Relaxed point defects in Cu2MoO4 (Fddd)

Each is one defect in a periodic cell, named by the atoms that it adds and removes. Nearby atoms may have rearranged, and its site needn't be the most stable one. Unless it was free, the lattice is the bulk crystal's, which may come from another functional.

Cr in place of one Mo atom (CrCu20Mo9O40), relaxed in r2SCAN:
70
Lattice="0 0 9.9495 -8.9169 -4.63 4.9747 4.4584 -9.26 4.9747" pbc="T T T"
O -2.307 -2.412 2.28
Cu -1.063 -1.077 2.353
Cu 1.118 -3.475 2.552
O -0.12 -6.792 4.808
O -2.11 -4.794 4.809
Cu -3.356 -3.483 4.909
Cu -1.078 -1.171 5.02
Cu -5.644 -5.723 5.114
O 0.169 -2.492 5.124
O -6.872 -4.41 5.205
Mo -3.385 -8.087 6.216
Mo 1.158 -3.483 6.217
O -4.364 -9.107 7.288
O -2.363 -7.102 7.281
O 0.137 -4.471 7.28
Cu -1.115 -5.784 7.386
Cu 1.116 -8.119 7.528
Cu -3.338 -3.466 7.529
O -0.129 -9.428 7.628
O -6.565 -6.785 7.628
O 2.335 -6.788 7.627
O -4.564 -4.792 7.626
O -2.098 -2.152 7.629
O -0.106 -0.172 7.624
Mo -1.127 -10.42 8.709
Mo -5.575 -5.777 8.7
Mo -1.1 -1.161 8.71
O -0.118 -11.412 9.778
O -2.111 -9.409 9.783
O -4.583 -6.773 9.782
O -6.56 -4.784 9.788
O -0.117 -2.174 9.783
Cu -3.349 -8.093 9.88
Cu 1.113 -3.498 9.883
Cu -1.107 -5.778 10.023
Cu -5.493 -10.468 10.083
O 2.12 -9.127 10.12
O 0.121 -7.116 10.128
O -2.345 -4.45 10.129
O -4.345 -2.442 10.121
O -4.268 -11.783 10.178
O -6.743 -9.138 10.155
Cr -3.345 -12.729 11.195
Mo 1.103 -8.143 11.193
Mo -3.332 -3.429 11.194
O -4.29 -13.66 12.206
O -2.405 -11.802 12.213
O 0.076 -9.162 12.225
Cu -1.173 -10.493 12.302
O 2.098 -7.152 12.282
O -6.78 -7.095 12.267
O -4.327 -4.421 12.283
Cu -5.573 -5.742 12.395
Cu -3.34 -8.11 12.499
O -4.581 -9.422 12.601
O -2.113 -6.784 12.604
O -0.115 -4.795 12.606
Mo -5.57 -10.433 13.673
Mo -1.114 -5.791 13.682
Cu -3.345 -12.736 14.813
O -4.586 -11.427 14.761
O -6.561 -9.439 14.757
O 2.349 -9.432 14.755
Cu 1.119 -8.109 14.858
Cu -1.146 -10.396 14.974
O -2.394 -9.076 15.071
O -4.398 -7.058 15.13
Cu -5.575 -10.458 17.363
Cu -3.341 -12.737 17.52
O -2.122 -11.406 17.572

Cr in place of one Mo atom (CrCu20Mo9O40, charge -2, atomic moments summing to 1.8 μB), loosely relaxed in r2SCAN:
70
Lattice="0 0 9.9495 -8.9169 -4.63 4.9747 4.4584 -9.26 4.9747" pbc="T T T"
O -2.312 -2.312 2.198
Cu -1.132 -0.937 2.332
Cu 1.163 -3.583 2.553
O -0.082 -6.802 4.837
O -2.223 -4.962 4.785
Cu -3.572 -3.736 4.89
Cu -0.933 -0.947 4.97
Cu -5.602 -5.624 5.141
O -6.909 -4.392 5.071
O 0.173 -2.403 5.104
Mo -3.366 -8.029 6.224
Mo 1.151 -3.371 6.226
O -4.31 -9.078 7.301
O -2.328 -7.042 7.274
O 0.108 -4.357 7.285
Cu -1.191 -5.626 7.381
Cu 1.207 -8.276 7.521
Cu -3.266 -3.584 7.493
O -2.094 -2.202 7.542
O -0.106 -9.529 7.576
O -6.519 -6.894 7.616
O 2.273 -6.816 7.651
O -4.492 -4.903 7.654
O -0.08 -0.225 7.676
Mo -1.116 -10.483 8.702
Mo -5.553 -5.869 8.706
Mo -1.116 -1.236 8.679
O -6.568 -4.851 9.721
O -0.092 -11.462 9.777
O -2.055 -9.413 9.769
O -4.612 -6.875 9.833
O -0.172 -2.296 9.752
Cu -3.468 -8.284 9.911
Cu 1.042 -3.632 9.884
Cu -1.041 -5.621 10.014
O -4.276 -11.688 10.05
Cu -5.424 -10.311 10.127
O 2.18 -8.981 10.129
O 0.14 -7 10.125
O -2.388 -4.405 10.119
O -4.392 -2.397 10.097
O -6.738 -9.047 10.206
Cr -3.351 -12.631 11.206
Mo 1.121 -8.031 11.189
Mo -3.359 -3.348 11.175
O 0.09 -9.098 12.159
Cu -1.223 -10.363 12.258
O -6.795 -6.977 12.27
O 2.057 -7.043 12.336
O -4.32 -4.32 12.324
O -4.296 -13.585 12.382
O -2.377 -11.731 12.364
Cu -3.132 -8.388 12.499
Cu -5.683 -5.538 12.457
O -4.614 -9.444 12.618
O -2.015 -6.945 12.59
O -0.173 -4.799 12.641
Mo -5.581 -10.491 13.683
Mo -1.122 -5.879 13.686
Cu -3.498 -12.962 14.188
O -4.564 -11.497 14.702
O 2.298 -9.52 14.714
O -6.554 -9.5 14.813
Cu -1.112 -10.278 14.88
Cu 1.097 -8.177 14.864
O -2.386 -8.974 15.022
O -4.423 -7.006 15.197
Cu -5.631 -10.323 17.447
O -2.139 -11.484 17.634
Cu -3.136 -12.985 18.192

Cr in place of one Mo atom (CrCu20Mo9O40, charge -1, atomic moments summing to 0.9 μB), loosely relaxed in r2SCAN:
70
Lattice="0 0 9.9495 -8.9169 -4.63 4.9747 4.4584 -9.26 4.9747" pbc="T T T"
O -2.299 -2.318 2.239
Cu -1.118 -0.928 2.327
Cu 1.18 -3.609 2.546
O -0.097 -6.835 4.815
O -2.174 -4.922 4.796
Cu -3.469 -3.656 4.914
Cu -1.007 -1.006 5.003
Cu -5.607 -5.587 5.135
O -6.871 -4.289 5.077
O 0.149 -2.414 5.115
Mo -3.375 -8.01 6.207
Mo 1.146 -3.384 6.218
O -4.322 -9.053 7.289
O -2.34 -7.033 7.266
O 0.12 -4.369 7.288
Cu -1.182 -5.635 7.384
Cu 1.165 -8.238 7.515
Cu -3.271 -3.596 7.519
O -0.12 -9.512 7.603
O -6.522 -6.9 7.586
O 2.262 -6.804 7.609
O -4.533 -4.887 7.624
O -2.097 -2.217 7.594
O -0.053 -0.273 7.697
Mo -1.098 -10.484 8.733
Mo -5.565 -5.878 8.681
Mo -1.108 -1.255 8.716
O -6.612 -4.885 9.694
O -0.059 -11.436 9.818
O -2.077 -9.442 9.795
O -4.6 -6.858 9.807
O -0.158 -2.289 9.804
Cu -3.421 -8.233 9.895
Cu 1.044 -3.639 9.89
Cu -1.049 -5.628 10.025
Cu -5.447 -10.315 10.145
O 2.14 -9.01 10.13
O 0.132 -7.006 10.138
O -2.373 -4.383 10.122
O -4.376 -2.376 10.129
O -4.333 -11.725 10.159
O -6.76 -9.047 10.165
Cr -3.343 -12.634 11.199
Mo 1.118 -8.03 11.201
Mo -3.342 -3.344 11.193
O -2.339 -11.743 12.244
Cu -1.22 -10.336 12.245
O 0.093 -9.068 12.213
O -4.285 -13.548 12.332
O -6.775 -7.002 12.253
O 2.089 -7.045 12.316
O -4.302 -4.34 12.318
Cu -5.625 -5.597 12.414
Cu -3.228 -8.299 12.498
O -4.603 -9.479 12.582
O -2.069 -6.905 12.596
O -0.15 -4.832 12.62
Mo -5.594 -10.497 13.655
Mo -1.12 -5.875 13.681
Cu -3.587 -13.036 14.319
O -4.611 -11.533 14.682
O -6.546 -9.497 14.782
O 2.328 -9.517 14.751
Cu -1.083 -10.246 14.922
Cu 1.071 -8.219 14.855
O -2.393 -8.977 15.026
O -4.424 -6.98 15.168
Cu -5.633 -10.303 17.411
O -2.094 -11.516 17.667
Cu -3.09 -13.042 18.034

Cr in place of one Mo atom (CrCu20Mo9O40, charge +1, atomic moments summing to 1.1 μB), relaxed in r2SCAN:
70
Lattice="0 0 9.9495 -8.9169 -4.63 4.9747 4.4584 -9.26 4.9747" pbc="T T T"
O -2.308 -2.409 2.273
Cu -1.065 -1.071 2.33
Cu 1.122 -3.482 2.572
O -0.114 -6.786 4.817
O -2.115 -4.8 4.807
Cu -3.365 -3.492 4.894
Cu -1.074 -1.162 5.031
Cu -5.647 -5.72 5.135
O 0.17 -2.489 5.108
O -6.874 -4.404 5.203
Mo -3.385 -8.085 6.215
Mo 1.153 -3.474 6.214
O -4.358 -9.107 7.293
O -2.357 -7.104 7.28
O 0.13 -4.456 7.284
Cu -1.123 -5.771 7.363
Cu 1.123 -8.13 7.545
Cu -3.327 -3.484 7.545
O -0.129 -9.436 7.626
O -6.567 -6.784 7.624
O 2.333 -6.789 7.622
O -4.565 -4.801 7.613
O -2.099 -2.156 7.634
O -0.106 -0.185 7.623
Mo -1.127 -10.425 8.711
Mo -5.573 -5.78 8.696
Mo -1.099 -1.167 8.715
O -0.124 -11.413 9.791
O -2.109 -9.41 9.786
O -4.584 -6.773 9.783
O -6.558 -4.784 9.782
O -0.12 -2.178 9.797
Cu -3.346 -8.092 9.868
Cu 1.11 -3.503 9.873
Cu -1.11 -5.778 10.038
Cu -5.492 -10.459 10.11
O 2.124 -9.117 10.119
O 0.126 -7.111 10.122
O -2.353 -4.453 10.13
O -4.351 -2.446 10.114
O -4.269 -11.78 10.175
O -6.742 -9.129 10.16
Cr -3.346 -12.724 11.194
Mo 1.105 -8.135 11.193
Mo -3.338 -3.426 11.194
O -4.287 -13.654 12.208
O -2.404 -11.798 12.212
O 0.08 -9.157 12.225
Cu -1.175 -10.484 12.28
O 2.1 -7.151 12.291
O -6.786 -7.086 12.265
O -4.328 -4.412 12.296
Cu -5.58 -5.731 12.38
Cu -3.326 -8.128 12.519
O -4.581 -9.431 12.591
O -2.109 -6.791 12.606
O -0.119 -4.798 12.6
Mo -5.569 -10.437 13.669
Mo -1.111 -5.795 13.682
Cu -3.343 -12.736 14.797
O -4.588 -11.427 14.764
O -6.562 -9.443 14.752
O 2.352 -9.434 14.761
Cu 1.13 -8.101 14.843
Cu -1.152 -10.396 14.985
O -2.397 -9.071 15.061
O -4.402 -7.057 15.132
Cu -5.573 -10.455 17.351
Cu -3.332 -12.756 17.539
O -2.127 -11.411 17.578
